Relaxed surfaces of NbTaN3 (R-3)

Miller indices refer to the conventional cell with roughly a = 5.4 Å, c = 14.3 Å. A slab's termination, or an adsorbate's site, needn't be the most stable one. Unless it was free, the lattice is the bulk crystal's, which may come from another functional.

A (01-12) slab (18 N, 6 Nb and 6 Ta atoms), relaxed in r2SCAN:
30
Lattice="5.2669 0 0 0 5.6844 0 0 0 25.0032" pbc="T T F"
N 0.765 3.662 7.441
N 1.764 0.836 7.516
Ta 0.201 1.827 8.017
Nb 2.306 4.637 7.995
N 4.211 0.212 8.534
N 3.606 3.04 8.605
Ta 2.763 1.442 9.403
Nb 5.101 4.324 9.367
N 0.813 2.172 9.825
N 1.818 5.051 9.871
N 3.416 1.366 11.288
N 4.452 4.221 11.31
Ta 2.635 5.026 11.74
Nb 5.261 2.192 11.768
N 1.018 0.591 12.511
N 1.615 3.457 12.493
Nb 2.639 1.857 13.235
Ta 5.265 4.707 13.263
N 4.484 2.683 13.715
N 3.448 5.512 13.693
N 0.815 4.682 15.133
N 1.82 1.876 15.178
Ta 5.137 2.606 15.6
Nb 2.799 5.409 15.636
N 4.295 1.009 16.398
N 3.689 3.836 16.47
Ta 2.433 2.222 16.986
Nb 0.328 5.096 17.009
N 0.869 3.212 17.487
N 1.869 0.386 17.563

A (10-14) slab (24 N, 8 Nb and 8 Ta atoms), relaxed in r2SCAN:
40
Lattice="5.2669 0 0 0 7.7493 0 0 0 26.1781" pbc="T T F"
N 1.101 6.487 7.553
N 3.492 7.744 8.172
N 1.829 3.569 8.294
Ta 2.409 5.521 8.557
Nb 2.563 1.61 8.754
Ta 5.161 7.048 8.887
N 4.38 5.126 9.233
Nb 0.113 3.353 9.348
N 0.851 1.156 9.433
N 1.629 6.095 10.214
N 3.677 2.218 10.264
N 4.44 7.242 11.111
N 0.843 3.292 11.205
Nb 5.198 5.252 11.345
Ta 5.265 1.275 11.463
Ta 2.651 2.857 11.975
Nb 2.628 6.727 11.954
N 1.832 0.828 12.22
N 3.444 4.71 12.222
N 4.295 1.922 13.103
N 0.972 5.828 13.075
N 1.823 3.039 13.956
N 3.435 6.921 13.959
Nb 2.639 1.022 14.225
Ta 2.616 4.892 14.203
Ta 0.002 6.475 14.715
Nb 0.068 2.497 14.833
N 4.424 4.458 14.973
N 0.827 0.507 15.068
N 1.59 5.531 15.914
N 3.637 1.654 15.965
N 4.416 6.593 16.745
Nb 5.154 4.397 16.831
N 0.887 2.623 16.945
Ta 0.105 0.701 17.291
Nb 2.703 6.14 17.424
Ta 2.857 2.229 17.621
N 3.438 4.18 17.884
N 1.774 0.005 18.006
N 4.165 1.262 18.625

A (2-1-13) slab (30 N, 10 Nb and 10 Ta atoms), relaxed in r2SCAN:
50
Lattice="5.6844 0 0 2.44 8.7901 0 0 0 26.1534" pbc="T T F"
Nb 4.742 6.338 7.895
N 6.562 5.968 8.223
N 5.942 2.884 8.35
N 5.134 0.338 8.397
N 2.868 2.381 8.386
N 3.574 4.994 8.542
Ta 1.337 1.126 8.622
Ta 1.723 4.201 8.726
N 4.72 8.099 8.715
Nb 4.454 2.119 9.416
Nb 6.821 7.81 9.523
N 1.089 1.26 10.515
N 1.853 4.34 10.625
Ta 3.882 5.206 10.561
N 2.646 7.012 10.621
N 3.845 0.426 10.898
N 4.671 3.417 11.001
N 5.457 6.511 11.027
Ta 4.268 8.155 11.014
Nb 1.01 2.816 11.863
Nb 7.063 5.959 12.068
N 3.403 5.355 12.743
Ta 3.917 0.503 12.936
N 2.679 2.29 12.936
N 4.341 8.417 12.965
N 5.446 1.766 13.217
Ta 4.207 3.554 13.217
N 6.224 4.43 13.189
N 7.161 7.492 13.41
Nb 3.501 6.888 14.085
Nb 1.43 1.24 14.29
Ta 6.297 4.692 15.139
N 5.107 6.335 15.126
N 3.453 0.64 15.152
N 4.279 3.631 15.256
N 2.234 5.834 15.533
N 3.027 8.506 15.528
N 1.351 2.797 15.638
Ta 6.683 7.64 15.592
Nb 3.744 5.036 16.63
Nb 3.671 1.938 16.738
N 5.844 4.747 17.438
Ta 3.157 8.645 17.427
Ta 1.103 2.93 17.531
N 6.99 7.852 17.612
N 2.182 1.172 17.804
N 5.256 1.675 17.768
N 2.99 3.718 17.756
N 4.003 6.879 17.931
Nb 5.822 6.509 18.258

A (0001) slab (18 N, 6 Nb and 6 Ta atoms), relaxed in r2SCAN:
30
Lattice="5.2669 0 0 -2.6334 4.5612 0 0 0 28.7005" pbc="T T F"
Nb 0 0 7.76
N 1.785 0.05 8.391
N 4.331 1.521 8.391
N 1.784 2.991 8.391
Ta 0 3.041 9.306
Ta 2.633 1.52 9.783
N 0.859 1.639 10.749
N -1.644 2.998 10.749
N 0.785 4.486 10.749
Nb 0 0 11.662
Nb 0 3.041 12.256
N 1.621 0.008 13.161
N 4.45 1.4 13.161
N 1.83 3.154 13.161
Ta 2.633 1.52 14.061
Ta 0 0 14.64
N 3.45 0.121 15.54
N 1.013 1.513 15.54
N 3.437 2.928 15.54
Nb 0 3.041 16.444
Nb 2.633 1.52 17.039
N -0.785 1.596 17.951
N 1.644 3.084 17.951
N -0.859 4.443 17.951
Ta 0 0 18.918
Ta 0 3.041 19.395
N 0.849 1.471 20.309
N -1.784 3.091 20.309
N 0.935 4.561 20.309
Nb 2.633 1.52 20.941
